Relaxed crystal structures

NiCl3 (P-1), relaxed in r2SCAN+U+rVV10:
{"group": "P-1", "cell": {"a": 5.798, "b": 5.802, "c": 6.464, "alpha": 66.77, "beta": 62.82, "gamma": 62.86}, "sites": [["Ni", "2i", 0.1674, 0.1674, 0.5011], ["Cl", "2i", 0.0769, 0.4173, 0.7345], ["Cl", "2i", 0.222, 0.931, 0.2671], ["Cl", "2i", 0.4323, 0.7697, 0.7344]]}

KNiCl3 (P63/mmc), relaxed in r2SCAN+U+rVV10:
{"group": "P6_3/mmc", "cell": {"a": 6.78, "c": 5.842}, "sites": [["K", "2d", "1/3", "2/3", 0.75], ["Ni", "2a", 0, 0, 0], ["Cl", "6h", 0.1623, 0.3246, 0.25]]}

KNiCl3 (Pnma), relaxed in r2SCAN+U+rVV10:
{"group": "Pnma", "cell": {"a": 6.741, "b": 9.629, "c": 6.726}, "sites": [["K", "4c", 0.033, 0.25, 0.9918], ["Ni", "4b", 0, 0, 0.5], ["Cl", "4c", 0.5021, 0.25, 0.045], ["Cl", "8d", 0.2847, 0.0225, 0.7155]]}

TlNiCl3 (Pm-3m), relaxed in r2SCAN+U+rVV10:
{"group": "Pm-3m", "cell": {"a": 4.806}, "sites": [["Tl", "1a", 0, 0, 0], ["Ni", "1b", 0.5, 0.5, 0.5], ["Cl", "3c", 0, 0.5, 0.5]]}

NiInCl3 (P4/mbm), relaxed in r2SCAN+U+rVV10:
{"group": "P4/mbm", "cell": {"a": 6.778, "c": 4.815}, "sites": [["Ni", "2a", 0, 0, 0], ["In", "2c", 0, 0.5, 0.5], ["Cl", "2b", 0, 0, 0.5], ["Cl", "4g", 0.2354, 0.7354, 0]]}

NiInCl3 (I4/mcm), relaxed in r2SCAN+U+rVV10:
{"group": "I4/mcm", "cell": {"a": 6.782, "c": 9.618}, "sites": [["In", "4b", 0, 0.5, 0.25], ["Ni", "4c", 0, 0, 0], ["Cl", "4a", 0, 0, 0.25], ["Cl", "8h", 0.2386, 0.7386, 0]]}

NiCl2 (Imm2), relaxed in r2SCAN+U+rVV10:
{"group": "Imm2", "cell": {"a": 3.508, "b": 11.125, "c": 5.927}, "sites": [["Ni", "4d", 0, 0.1359, 0], ["Cl", "2a", 0, 0, 0.2894], ["Cl", "2b", 0, 0.5, 0.3194], ["Cl", "4d", 0, 0.2423, 0.6409]]}

CsNiCl3 (P63/mmc), relaxed in r2SCAN+U+rVV10:
{"group": "P6_3/mmc", "cell": {"a": 7.116, "c": 5.911}, "sites": [["Cs", "2d", "1/3", "2/3", 0.75], ["Ni", "2a", 0, 0, 0], ["Cl", "6h", 0.155, 0.31, 0.25]]}

KNiCl3 (R-3c), relaxed in r2SCAN+U+rVV10:
{"group": "R-3c", "cell": {"a": 6.799, "c": 16.432}, "sites": [["K", "6a", 0, 0, 0.25], ["Ni", "6b", 0, 0, 0], ["Cl", "18e", 0.5414, 0, 0.25]]}

NiInCl3 (Pm-3m), relaxed in HSE06+D3:
{"group": "Pm-3m", "cell": {"a": 4.798}, "sites": [["Ni", "1a", 0, 0, 0], ["In", "1b", 0.5, 0.5, 0.5], ["Cl", "3d", 0.5, 0, 0]]}

NiInCl3 (P63/mmc), relaxed in r2SCAN+U+rVV10:
{"group": "P6_3/mmc", "cell": {"a": 6.781, "c": 5.825}, "sites": [["In", "2d", "1/3", "2/3", 0.75], ["Ni", "2a", 0, 0, 0], ["Cl", "6h", 0.1623, 0.3246, 0.25]]}

NiInCl3 (Pnma), relaxed in r2SCAN+U+rVV10:
{"group": "Pnma", "cell": {"a": 8.807, "b": 3.568, "c": 14.511}, "sites": [["In", "4c", 0.4624, 0.25, 0.827], ["Ni", "4c", 0.153, 0.25, 0.0534], ["Cl", "4c", 0.2638, 0.25, 0.2017], ["Cl", "4c", 0.1845, 0.25, 0.502], ["Cl", "4c", 0.0244, 0.25, 0.9038]]}
